Relaxed surfaces of HgVLiO4 (Cmcm)

Miller indices refer to the conventional cell with roughly a = 6.2 Å, b = 8.8 Å, c = 6.7 Å. A slab's termination, or an adsorbate's site, needn't be the most stable one. Unless it was free, the lattice is the bulk crystal's, which may come from another functional.

A (100) slab (8 Hg, 8 Li, 32 O and 8 V atoms), relaxed in r2SCAN+rVV10:
56
Lattice="6.4812 0 0 0 8.6197 0 0 0 26.7841" pbc="T T F"
O 1.62 4.014 7.291
O 4.861 4.606 7.291
Li 4.861 3.006 8.423
Li 1.62 5.614 8.423
O 0.097 2.019 8.475
O 3.143 2.019 8.475
V 1.62 2.968 8.521
V 4.861 5.651 8.521
O 3.338 6.6 8.475
O 6.384 6.6 8.475
Hg 0 0 8.663
Hg 3.241 0 8.663
O 1.62 4.028 9.861
O 4.861 4.592 9.861
O 4.861 0.119 10.546
O 1.62 8.5 10.546
Hg 0 4.31 11.718
Hg 3.241 4.31 11.718
V 4.861 1.24 11.824
O 3.406 2.179 11.781
O 6.316 2.179 11.781
O 0.165 6.44 11.781
O 3.075 6.44 11.781
V 1.62 7.38 11.824
Li 1.62 1.385 11.87
Li 4.861 7.235 11.87
O 4.861 0.202 13.169
O 1.62 8.417 13.169
O 1.62 4.107 13.615
O 4.861 4.512 13.615
Li 4.861 2.925 14.914
Li 1.62 5.695 14.914
O 0.165 2.13 15.003
O 3.075 2.13 15.003
V 1.62 3.07 14.96
V 4.861 5.549 14.96
O 3.406 6.489 15.003
O 6.316 6.489 15.003
Hg 0 0 15.066
Hg 3.241 0 15.066
O 1.62 4.191 16.238
O 4.861 4.429 16.238
O 4.861 0.282 16.923
O 1.62 8.338 16.923
Hg 0 4.31 18.121
Hg 3.241 4.31 18.121
V 4.861 1.341 18.263
O 3.338 2.29 18.309
O 6.384 2.29 18.309
O 0.097 6.329 18.309
O 3.143 6.329 18.309
V 1.62 7.278 18.263
Li 1.62 1.304 18.361
Li 4.861 7.316 18.361
O 4.861 0.296 19.493
O 1.62 8.323 19.493

A (111) slab (12 Hg, 12 Li, 48 O and 12 V atoms), relaxed in r2SCAN+rVV10 with the first 30 atoms held:
84
Lattice="8.4147 0 0 -1.9841 10.5484 0 0 0 26.6365" pbc="T T F"
Hg 4.992 0.939 11.305
Hg 4 6.213 11.305
O 1.949 4.825 11.564
O 0.957 10.099 11.564
Li 2.239 2.822 11.671
Li 1.247 8.097 11.671
O 4.025 2.496 12.399
O -0.706 5.172 12.424
O 3.033 7.77 12.399
O -1.698 10.446 12.424
V 0.897 4.71 12.895
V -0.095 9.985 12.895
O 0.949 3.042 13.219
O -0.043 8.317 13.219
Hg 7.488 1.408 13.318
Hg 6.496 6.683 13.318
O 4.62 5.049 13.417
O 3.628 10.323 13.417
V 4.672 3.381 13.742
V 3.68 8.655 13.742
O 2.536 0.321 14.238
O 6.275 2.919 14.213
O 1.544 5.595 14.238
O 5.283 8.193 14.213
Li 3.33 5.269 14.965
Li 2.338 10.543 14.965
O 3.62 3.266 15.073
O 2.628 8.54 15.073
Hg 1.569 1.878 15.331
Hg 0.577 7.152 15.331
O 4.212 9.129 7.359
Hg 7.157 0.281 7.66
O 5.098 4.494 7.667
Li 4.762 6.504 7.891
O 8.018 2.012 7.978
Li 6.814 4.97 8.198
O 6.556 6.835 8.414
O 1.657 9.467 8.504
O 2.557 4.28 8.658
V 3.241 8.966 8.823
V 4.194 3.814 8.918
O 4.342 2.124 9.07
O 3.368 7.299 9.091
Hg 2.447 0.455 9.289
O -1.475 9.473 9.328
Hg 1.385 5.81 9.352
V -0.187 2.554 9.622
O -0.458 4.225 9.55
V -1.324 7.805 9.682
O 3.908 9.861 10.149
O 1.376 2.048 10.18
O 0.316 7.371 10.167
O 4.906 4.559 10.358
O 7.092 2.074 10.777
Li 5.728 9.622 10.935
Li 6.669 4.22 11.04
O 6.053 7.647 11.036
O 7.931 0.444 15.601
Li 7.315 3.871 15.597
Li 6.272 9.018 15.702
O 6.892 6.017 15.859
O 0.663 3.532 16.279
O 5.253 0.72 16.469
O 4.193 6.043 16.457
O -0.323 8.778 16.488
V 6.893 0.286 16.955
V 5.756 5.537 17.015
O 6.027 3.866 17.086
Hg 4.184 2.281 17.285
Hg 3.122 7.636 17.347
O 5.06 9.166 17.309
O 2.201 0.792 17.545
O 1.227 5.967 17.566
V 1.375 4.277 17.718
V 0.344 9.673 17.814
O 3.012 3.811 17.979
O 1.928 9.172 18.133
O 7.428 1.256 18.222
Li 7.17 3.121 18.439
Li 0.807 1.587 18.745
O 5.966 6.079 18.659
O 0.471 3.597 18.969
Hg 6.827 7.81 18.977
O -0.627 9.51 19.278
